Relaxed structures: Pm-3m PbTiO3(110) on Ia-3 Gd2O3(110)

4 cells of PbTiO3(110) on 1 of Gd2O3(110), with [1-1-2] along [1-1-1]; the film is strained by −3.6% and −3.6% in the plane and +2.8% along its normal. The learned potential PET-MAD placed the film on the substrate, for up to three pairs of terminations. DFT then relaxed up to 6 Å on each side of the interface, with the rest of the substrate held and the rest of the film rigid, and the same atoms of each slab alone.

The interface (40 Gd, 144 O, 28 Pb and 28 Ti atoms), relaxed in r2SCAN+rVV10:
240
Lattice="9.281 0 0 -3.0936 8.7502 0 0 0 51.84" pbc="T T F"
O 0.876 4.303 6.62
O 3.855 2.333 6.686
Gd 4.344 0.209 6.819
O 6.716 5.975 6.851
O 2.48 7.079 6.9
Gd 1.564 2.264 6.994
Gd 4.66 6.597 7.009
O 2.286 0.023 7.221
O -0.645 2.017 7.191
Gd -1.237 4.229 7.156
Gd 1.751 5.41 8.313
O 5.312 7.934 8.527
O 5.322 0.85 8.602
O 4.087 5.288 8.591
Gd -1.749 7.345 8.604
Gd 4.469 3.035 8.695
O 6.683 3.417 8.825
O -0.466 5.474 8.839
Gd 7.563 1.28 8.926
O 2.132 3.162 8.894
O -0.739 8.64 10.238
O 2.097 6.539 10.318
Gd 4.433 6.73 10.364
O -0.471 2.337 10.496
Gd 4.632 0 10.589
Gd -1.538 4.38 10.577
O 6.663 6.421 10.637
Gd 1.75 2.035 10.803
O 4.095 2.215 10.812
O 6.93 0.077 10.895
O 6.676 3.268 12.249
Gd -1.353 7.519 12.177
O -0.489 5.319 12.343
O 4.104 5.64 12.261
Gd 7.928 1.368 12.415
Gd 1.741 5.743 12.415
O 2.084 3.5 12.486
O 0.856 0.821 12.581
O 0.856 7.937 12.568
Gd 4.447 3.418 12.652
O 3.95 8.743 13.99
Gd 7.54 4.512 14.072
O -2.355 6.801 14.084
O 3.833 1.873 14.215
Gd 1.547 2.188 14.309
Gd 4.641 6.563 14.309
O -0.739 2.502 14.404
O 2.355 6.324 14.534
Gd 1.741 8.613 14.547
O 5.331 4.383 14.629
Gd 7.928 0.957 15.966
O 2.238 3.554 16.038
O 1.01 0.875 16.132
O -0.856 5.189 16.05
Gd 4.447 3.007 16.204
Gd -1.741 7.382 16.204
O 0.489 7.807 16.275
O 5.699 1.107 16.37
Gd 1.353 5.606 16.441
O 5.177 7.485 16.357
O 5.448 4.3 17.779
O 8.271 2.14 17.873
Gd 1.353 2.325 17.861
O 2.605 6.7 18.004
Gd 4.641 0 18.098
Gd -1.547 4.375 18.098
O 3.582 2.05 18.192
Gd 4.835 6.426 18.336
O -2.083 6.61 18.323
O 0.739 4.45 18.418
O 1.016 1.268 19.842
Gd 4.834 3.142 19.756
O 0.482 7.643 19.829
O 5.696 0.938 19.934
Gd 7.929 1.367 19.978
Gd 1.748 5.745 20
O 7.046 3.556 20.12
O 5.167 7.878 20.052
O 3.948 5.197 20.152
Gd -1.756 7.799 20.201
O 3.81 2.417 21.647
O 0.911 4.362 21.606
Gd 4.435 0.134 21.656
O 6.91 6.261 21.754
Gd 1.539 2.189 21.911
Gd 4.619 6.556 21.895
O 2.331 6.875 21.996
O 8.55 1.932 22.09
Gd -1.33 4.258 22.075
O -0.866 8.735 22.219
O 6.655 3.412 23.642
O 4.045 5.231 23.637
Gd 1.728 5.332 23.597
O 5.33 7.892 23.64
O 5.22 0.826 23.67
Gd -1.726 7.417 23.7
Gd 4.426 3.04 23.77
Gd 7.43 1.21 23.928
O -0.551 5.49 23.921
O 2.067 3.034 24.002
O 2.125 6.67 25.442
O -1.302 8.639 25.507
Pb 4.417 6.655 25.553
O -0.803 2.303 25.656
Pb 7.452 4.326 25.669
Pb 4.633 0.13 25.924
O 6.895 0.168 25.905
O 5.151 2.854 25.955
Pb 1.481 2.158 26.111
O 2.873 4.541 26.73
O -0.216 6.449 26.74
Ti 7.852 1.106 27.238
Ti 1.474 5.805 27.218
O -0.002 0.127 27.334
Ti -1.423 7.795 27.273
Ti 4.327 3.609 27.366
O 2.538 0.052 28.409
O 8.19 2.58 28.4
O 5.477 4.523 28.4
O 2.162 6.934 28.371
O 3.874 2.309 28.499
O 0.762 4.625 28.498
O 6.777 0.414 28.616
O -2.274 6.732 28.56
Ti -0.088 3.461 29.716
O 1.401 2.263 29.778
Ti 6.128 5.678 29.808
O 4.528 6.73 29.848
Ti 3.043 1.279 29.9
Ti 3.041 7.917 29.858
Pb 6.186 2.43 30.004
Pb -0.052 0.175 30.092
O -1.606 4.582 30.111
Pb -0.08 6.7 30.077
O 4.553 0.177 30.16
Pb 2.971 4.612 30.162
O 2.176 0.162 31.295
O 8.411 2.303 31.285
O 3.669 2.394 31.346
O 0.755 4.48 31.338
O 5.262 4.557 31.322
O 2.25 6.669 31.295
O 6.89 0.106 31.39
O 6.82 6.752 31.366
Pb 4.553 0.178 32.759
O 9.194 0.178 32.759
Ti 7.647 1.272 32.759
Pb 1.46 2.366 32.759
O 6.1 2.366 32.759
Ti 4.553 3.459 32.759
O 3.007 4.553 32.759
Pb 7.647 4.553 32.759
Ti 1.46 5.647 32.759
O -0.087 6.741 32.759
Pb 4.554 6.741 32.759
Ti -1.634 7.835 32.759
O 2.233 0.178 34.187
O 6.874 0.178 34.187
O 3.78 2.366 34.187
O 8.421 2.366 34.187
O 0.686 4.553 34.187
O 5.327 4.553 34.187
O 2.233 6.741 34.187
O 6.874 6.741 34.187
O 4.553 0.178 35.616
Pb 9.194 0.178 35.616
Ti 3.007 1.272 35.616
O 1.46 2.366 35.616
Pb 6.1 2.366 35.616
Ti -0.087 3.459 35.616
Pb 3.007 4.553 35.616
O 7.647 4.553 35.616
Ti 6.1 5.647 35.616
Pb -0.087 6.741 35.616
O 4.554 6.741 35.616
Ti 3.007 7.835 35.616
O 2.233 0.178 37.045
O 6.874 0.178 37.045
O 3.78 2.366 37.045
O 8.421 2.366 37.045
O 0.686 4.553 37.045
O 5.327 4.553 37.045
O 2.233 6.741 37.045
O 6.874 6.741 37.045
Pb 4.553 0.178 38.473
O 9.194 0.178 38.473
Ti 7.647 1.272 38.473
Pb 1.46 2.366 38.473
O 6.1 2.366 38.473
Ti 4.553 3.459 38.473
O 3.007 4.553 38.473
Pb 7.647 4.553 38.473
Ti 1.46 5.647 38.473
O -0.087 6.741 38.473
Pb 4.554 6.741 38.473
Ti -1.634 7.835 38.473
O 2.233 0.178 39.902
O 6.874 0.178 39.902
O 3.78 2.366 39.902
O 8.421 2.366 39.902
O 0.686 4.553 39.902
O 5.327 4.553 39.902
O 2.233 6.741 39.902
O 6.874 6.741 39.902
Pb 0.019 0.339 41.216
Pb 6.206 2.527 41.216
Pb 3.113 4.715 41.216
Pb 0.019 6.902 41.216
O 4.52 0.132 41.323
O 1.426 2.319 41.323
O 7.614 4.507 41.323
O 4.52 6.694 41.323
Ti 3.094 1.408 41.397
Ti 0.001 3.596 41.397
Ti 6.188 5.784 41.397
Ti 3.094 7.971 41.397
O 2.177 0.099 42.663
O 8.364 2.287 42.663
O 5.271 4.474 42.663
O 2.177 6.662 42.663
O 6.825 0.113 42.864
O 3.732 2.3 42.864
O 0.638 4.488 42.864
O 6.825 6.675 42.864
Ti 7.813 1.512 44.212
Ti 4.719 3.7 44.212
Ti 1.626 5.887 44.212
Ti -1.468 8.075 44.212
Pb 4.634 0.299 44.272
Pb 1.54 2.486 44.272
Pb -1.553 4.674 44.272
Pb 4.634 6.862 44.272
O 9.088 0.032 44.486
O 5.995 2.219 44.486
O 2.901 4.407 44.486
O -0.193 6.594 44.486
O 2.402 0.427 45.337
O -0.691 2.614 45.337
O 5.496 4.802 45.337
O 2.403 6.989 45.337

The strained slab of Pm-3m PbTiO3(110) alone (84 O, 28 Pb and 28 Ti atoms), relaxed in r2SCAN+rVV10:
140
Lattice="9.281 0 0 -3.0936 8.7502 0 0 0 33.6" pbc="T T F"
Pb 4.66 0.322 6.766
Pb -1.527 4.698 6.766
O 2.594 0.235 7.463
O -0.918 2.72 7.464
O 5.688 4.61 7.463
O 2.174 7.094 7.463
O 9.132 0.083 8.29
O 5.819 1.959 8.269
O 2.945 4.458 8.29
O -0.369 6.334 8.269
Ti 7.701 1.488 8.625
Ti 4.745 3.578 8.625
Ti 1.514 5.862 8.625
Ti -1.442 7.952 8.625
Pb 1.554 2.492 8.658
Pb 4.648 6.868 8.658
O 6.892 0.029 9.906
O 3.643 2.327 9.905
O 0.704 4.405 9.906
O 6.735 6.703 9.906
O 2.201 0.005 10.115
O 8.277 2.272 10.115
O 5.294 4.381 10.115
O 2.09 6.647 10.115
Ti 3.091 1.344 11.352
O 1.37 2.23 11.363
Ti -0.041 3.558 11.353
Ti 6.184 5.719 11.353
O 4.464 6.605 11.364
Ti 3.053 7.933 11.353
O 4.52 0.122 11.503
O 7.613 4.497 11.503
Pb -0.022 0.263 11.558
Pb 6.178 2.469 11.577
Pb 3.072 4.638 11.558
Pb -0.009 6.844 11.577
O 6.88 0.117 12.844
O 3.729 2.346 12.844
O 0.693 4.492 12.844
O 6.823 6.721 12.844
O 2.209 0.133 12.88
O 8.395 2.322 12.88
O 5.303 4.508 12.88
O 2.207 6.697 12.88
Pb 4.544 0.156 14.289
O 9.185 0.156 14.289
Ti 7.638 1.249 14.289
Pb 1.451 2.343 14.289
O 6.091 2.343 14.289
Ti 4.544 3.437 14.289
O 2.997 4.531 14.289
Pb 7.638 4.531 14.289
Ti 1.451 5.624 14.289
O -0.096 6.718 14.289
Pb 4.544 6.718 14.289
Ti -1.643 7.812 14.289
O 2.224 0.156 15.717
O 6.864 0.156 15.717
O 3.771 2.343 15.717
O 8.411 2.343 15.717
O 0.677 4.531 15.717
O 5.318 4.531 15.717
O 2.224 6.718 15.717
O 6.864 6.718 15.717
O 4.544 0.156 17.146
Pb 9.185 0.156 17.146
Ti 2.997 1.249 17.146
O 1.451 2.343 17.146
Pb 6.091 2.343 17.146
Ti -0.096 3.437 17.146
Pb 2.997 4.531 17.146
O 7.638 4.531 17.146
Ti 6.091 5.624 17.146
Pb -0.096 6.718 17.146
O 4.544 6.718 17.146
Ti 2.997 7.812 17.146
O 2.224 0.156 18.575
O 6.864 0.156 18.575
O 3.771 2.343 18.575
O 8.411 2.343 18.575
O 0.677 4.531 18.575
O 5.318 4.531 18.575
O 2.224 6.718 18.575
O 6.864 6.718 18.575
Pb 4.544 0.156 20.003
O 9.185 0.156 20.003
Ti 7.638 1.249 20.003
Pb 1.451 2.343 20.003
O 6.091 2.343 20.003
Ti 4.544 3.437 20.003
O 2.997 4.531 20.003
Pb 7.638 4.531 20.003
Ti 1.451 5.624 20.003
O -0.096 6.718 20.003
Pb 4.544 6.718 20.003
Ti -1.643 7.812 20.003
O 2.224 0.156 21.432
O 6.864 0.156 21.432
O 3.771 2.343 21.432
O 8.411 2.343 21.432
O 0.677 4.531 21.432
O 5.318 4.531 21.432
O 2.224 6.718 21.432
O 6.864 6.718 21.432
Pb 0.01 0.317 22.746
Pb 6.197 2.504 22.746
Pb 3.103 4.692 22.746
Pb 0.01 6.879 22.746
O 4.511 0.109 22.853
Ti 3.085 1.386 22.927
O 1.417 2.296 22.853
Ti -0.009 3.573 22.927
O 7.604 4.484 22.853
Ti 6.179 5.761 22.927
O 4.511 6.672 22.853
Ti 3.085 7.948 22.927
O 2.168 0.077 24.193
O 8.355 2.264 24.193
O 5.261 4.452 24.193
O 2.168 6.639 24.193
O 6.816 0.09 24.394
O 3.722 2.277 24.394
O 0.629 4.465 24.394
O 6.816 6.652 24.394
Ti 7.804 1.49 25.742
Ti 4.71 3.677 25.742
Ti 1.616 5.865 25.742
Ti -1.477 8.052 25.742
Pb 4.625 0.276 25.802
Pb 1.531 2.464 25.802
Pb -1.563 4.652 25.802
Pb 4.625 6.839 25.802
O 9.079 0.009 26.015
O 5.985 2.196 26.015
O 2.892 4.384 26.015
O -0.202 6.572 26.015
O 2.393 0.404 26.867
O -0.7 2.592 26.867
O 5.487 4.779 26.867
O 2.393 6.967 26.867

The interface (40 Gd, 144 O, 28 Pb and 28 Ti atoms), relaxed in r2SCAN+rVV10:
240
Lattice="9.281 0 0 -3.0936 8.7502 0 0 0 51.84" pbc="T T F"
O 5.227 0.868 6.604
O 5.501 8.121 6.643
Gd 1.771 5.185 6.676
O 3.972 5.198 6.722
O -0.416 5.6 6.834
Gd 4.447 2.975 6.87
O 2.098 3.131 6.948
Gd -1.784 7.336 6.874
Gd 7.387 1.198 7.026
O 6.569 3.303 7.01
Gd 4.451 6.703 8.223
O -0.764 8.646 8.202
O 2.084 6.516 8.344
O -0.491 2.303 8.495
Gd -1.507 4.33 8.46
Gd 1.518 8.736 8.524
O 6.686 6.398 8.631
Gd 1.705 2.024 8.804
O 6.862 0.111 8.869
O 4.056 2.179 8.871
O 4.108 5.671 10.244
Gd -1.333 7.495 10.226
O 6.68 3.291 10.267
Gd 7.919 1.392 10.432
O -0.475 5.331 10.356
Gd 1.743 5.739 10.441
O 2.074 3.516 10.504
O 0.865 0.794 10.604
O 0.834 7.917 10.589
Gd 4.456 3.443 10.663
Gd 7.54 4.512 12.034
O -2.355 6.801 12.047
O 3.95 8.743 11.953
O 3.833 1.873 12.178
Gd 1.547 2.188 12.272
Gd 4.641 6.563 12.272
O -0.739 2.502 12.366
O 2.355 6.324 12.497
Gd 1.741 8.613 12.51
O 5.331 4.383 12.591
Gd 7.928 0.957 13.929
O 2.238 3.554 14
O -0.856 5.189 14.013
O 1.01 0.875 14.095
Gd 4.447 3.007 14.166
Gd -1.741 7.382 14.166
O 0.489 7.807 14.238
O 5.699 1.107 14.333
O 5.177 7.485 14.32
Gd 1.353 5.606 14.404
O 5.448 4.3 15.742
O 8.271 2.14 15.836
Gd 1.353 2.325 15.823
O 2.605 6.7 15.967
Gd 4.641 0 16.061
Gd -1.547 4.375 16.061
O 3.582 2.05 16.155
Gd 4.835 6.426 16.299
O -2.083 6.61 16.286
O 0.739 4.45 16.38
Gd 4.835 3.144 17.718
O 1.01 1.265 17.802
O 0.489 7.643 17.789
O 5.699 0.943 17.884
Gd 7.928 1.368 17.955
Gd 1.741 5.743 17.955
O 5.177 7.875 18.027
O 7.043 3.562 18.109
O 3.95 5.196 18.122
Gd -1.741 7.794 18.193
O 0.862 4.368 19.523
Gd 4.439 0.145 19.607
O 3.831 2.436 19.626
O 6.934 6.234 19.749
Gd 1.55 2.179 19.838
Gd 4.648 6.56 19.845
O 2.359 6.886 19.942
O 8.543 1.955 20.067
Gd -1.332 4.228 20.067
O 2.232 0.003 20.159
Gd 1.761 5.338 21.502
O 5.315 0.857 21.581
O 5.341 7.914 21.574
O 4.112 5.254 21.665
Gd 4.428 3.021 21.767
O 6.679 3.439 21.838
Gd -1.741 7.348 21.757
O 2.093 3.111 21.884
O -0.464 5.451 21.908
Gd 7.551 1.2 21.99
O -0.758 8.723 23.238
O 2.107 6.537 23.387
Gd 4.466 6.69 23.414
O -0.47 2.32 23.494
Gd 7.705 4.319 23.537
Gd 4.648 0.002 23.597
O 6.69 6.346 23.669
Gd 1.746 1.96 23.789
O 6.908 0.062 23.882
O 4.054 2.307 23.936
O 4.152 5.599 25.419
O 6.903 3.509 25.488
Pb 1.841 5.863 25.647
Pb -1.49 7.588 25.575
O 0.805 7.955 25.574
O 0.916 0.971 25.664
Pb 7.852 1.303 25.732
Pb 4.693 3.398 26.064
O 0.023 3.262 26.652
O 2.988 7.493 26.815
O 3.149 1.252 27.046
O 6.268 5.528 27.059
Ti 7.699 4.249 27.236
Ti 4.599 6.437 27.25
Ti 1.429 2.051 27.289
Ti 1.404 8.675 27.291
O 5.566 0.997 28.36
O 2.151 3.344 28.437
O -0.649 5.356 28.403
O 5.276 7.736 28.375
O 7.024 3.203 28.476
O 3.858 5.418 28.481
O 0.688 1.117 28.571
O 0.735 7.658 28.555
Ti 6.088 2.017 29.822
Ti 2.972 4.221 29.822
Ti -0.114 6.396 29.832
Ti 6.055 8.585 29.836
O 4.612 3.218 29.855
O -1.601 7.595 29.9
Pb 6.053 5.267 30.025
O 1.562 5.492 30.046
Pb 2.965 7.479 30.008
Pb 2.949 0.911 30.069
O 7.73 1.088 30.084
Pb -0.12 3.111 30.05
O 0.771 1.012 31.334
O 5.348 1.032 31.296
O 2.29 3.213 31.319
O 6.886 3.262 31.308
O -0.821 5.408 31.321
O 3.881 5.392 31.307
O 0.696 7.631 31.33
O 5.37 7.581 31.316
O 3.034 1.01 32.745
Pb 7.675 1.01 32.745
Ti 1.488 2.103 32.745
O -0.059 3.197 32.745
Pb 4.581 3.197 32.745
Ti 7.675 4.291 32.745
Pb 1.488 5.385 32.745
O 6.128 5.385 32.745
Ti 4.581 6.478 32.745
Pb -1.606 7.572 32.745
O 3.034 7.572 32.745
Ti 1.488 8.666 32.745
O 0.714 1.01 34.174
O 5.355 1.01 34.174
O 2.261 3.197 34.174
O 6.901 3.197 34.174
O -0.833 5.385 34.174
O 3.808 5.385 34.174
O 0.714 7.572 34.174
O 5.355 7.572 34.174
Pb 3.034 1.01 35.603
O 7.675 1.01 35.603
Ti 6.128 2.103 35.603
Pb -0.059 3.197 35.603
O 4.581 3.197 35.603
Ti 3.034 4.291 35.603
O 1.488 5.385 35.603
Pb 6.128 5.385 35.603
Ti -0.059 6.478 35.603
O -1.606 7.572 35.603
Pb 3.034 7.572 35.603
Ti 6.128 8.666 35.603
O 0.714 1.01 37.031
O 5.355 1.01 37.031
O 2.261 3.197 37.031
O 6.901 3.197 37.031
O -0.833 5.385 37.031
O 3.808 5.385 37.031
O 0.714 7.572 37.031
O 5.355 7.572 37.031
O 3.034 1.01 38.46
Pb 7.675 1.01 38.46
Ti 1.488 2.103 38.46
O -0.059 3.197 38.46
Pb 4.581 3.197 38.46
Ti 7.675 4.291 38.46
Pb 1.488 5.385 38.46
O 6.128 5.385 38.46
Ti 4.581 6.478 38.46
Pb -1.606 7.572 38.46
O 3.034 7.572 38.46
Ti 1.488 8.666 38.46
O 0.714 1.01 39.889
O 5.355 1.01 39.889
O 2.261 3.197 39.889
O 6.901 3.197 39.889
O -0.833 5.385 39.889
O 3.808 5.385 39.889
O 0.714 7.572 39.889
O 5.355 7.572 39.889
Pb 2.918 0.856 41.203
Pb -0.176 3.043 41.203
Pb 6.011 5.231 41.203
Pb 2.918 7.418 41.203
O 7.708 1.057 41.31
O 4.614 3.244 41.31
O 1.52 5.432 41.31
O -1.573 7.62 41.31
Ti 6.029 1.975 41.383
Ti 2.935 4.163 41.383
Ti -0.159 6.35 41.383
Ti 6.029 8.538 41.383
O 0.77 1.089 42.649
O 6.957 3.276 42.649
O 3.864 5.464 42.649
O 0.77 7.652 42.649
O 5.4 1.077 42.85
O 2.307 3.265 42.85
O -0.787 5.452 42.85
O 5.4 7.64 42.85
Ti 1.316 1.867 44.198
Ti 7.504 4.054 44.198
Ti 4.41 6.242 44.198
Ti 1.316 8.429 44.198
Pb 7.588 0.893 44.258
Pb 4.494 3.081 44.258
Pb 1.4 5.269 44.258
Pb -1.693 7.456 44.258
O 3.137 1.158 44.472
O 0.044 3.346 44.472
O 6.231 5.533 44.472
O 3.137 7.721 44.472
O 0.536 0.767 45.324
O 6.724 2.955 45.324
O 3.63 5.142 45.324
O 0.536 7.33 45.324
